Relaxed crystal structures

Cu6SnO8 (Fm-3m), relaxed in r2SCAN:
{"group": "Fm-3m", "cell": {"a": 9.144}, "sites": [["Cu", "24d", 0, 0.25, 0.25], ["Sn", "4a", 0, 0, 0], ["O", "32f", 0.1394, 0.1394, 0.1394]]}

LiCu5B12O24 (I-4), relaxed in r2SCAN:
{"group": "I-4", "cell": {"a": 11.51, "c": 5.563}, "sites": [["Li", "2a", 0, 0, 0], ["Cu", "2c", 0, 0.5, 0.25], ["Cu", "8g", 0.4177, 0.2521, 0.1246], ["B", "8g", 0.998, 0.2493, 0.1224], ["B", "8g", 0.1466, 0.6849, 0.4462], ["B", "8g", 0.3536, 0.6859, 0.3079], ["O", "8g", 0.2537, 0.2523, 0.1296], ["O", "8g", 0.5825, 0.2499, 0.1248], ["O", "8g", 0.0683, 0.6566, 0.2452], ["O", "8g", 0.4278, 0.6624, 0.5093], ["O", "8g", 0.0749, 0.1882, 0.2983], ["O", "8g", 0.4252, 0.1883, 0.4486]]}

LiCu3W4O16 (P1), relaxed in r2SCAN:
{"group": "P1", "cell": {"a": 9.415, "b": 4.87, "c": 5.855, "alpha": 87.56, "beta": 82.27, "gamma": 86.68}, "sites": [["Li", "1a", -0.0062, 0.2283, 0.3171], ["Cu", "1a", 0.5036, 0.2452, 0.3415], ["Cu", "1a", 0.4976, 0.7476, 0.6496], ["Cu", "1a", 0.9946, 0.7465, 0.6463], ["W", "1a", 0.2379, 0.2534, 0.8246], ["W", "1a", 0.7403, 0.2551, 0.8319], ["W", "1a", 0.2596, 0.7464, 0.1721], ["W", "1a", 0.7638, 0.7425, 0.1781], ["O", "1a", 0.1212, 0.8903, 0.3811], ["O", "1a", 0.6149, 0.9042, 0.3942], ["O", "1a", 0.3864, 0.08, 0.6146], ["O", "1a", 0.8787, 0.0907, 0.6337], ["O", "1a", 0.1246, 0.4216, 0.6401], ["O", "1a", 0.623, 0.4419, 0.6506], ["O", "1a", 0.3775, 0.5625, 0.3454], ["O", "1a", 0.8747, 0.5803, 0.3624], ["O", "1a", 0.141, 0.948, 0.9048], ["O", "1a", 0.6381, 0.959, 0.921], ["O", "1a", 0.3582, 0.0521, 0.0834], ["O", "1a", 0.8559, 0.0586, 0.099], ["O", "1a", 0.1516, 0.4386, 0.1001], ["O", "1a", 0.6433, 0.4343, 0.1284], ["O", "1a", 0.3645, 0.5776, 0.8609], ["O", "1a", 0.8582, 0.5739, 0.8869]]}
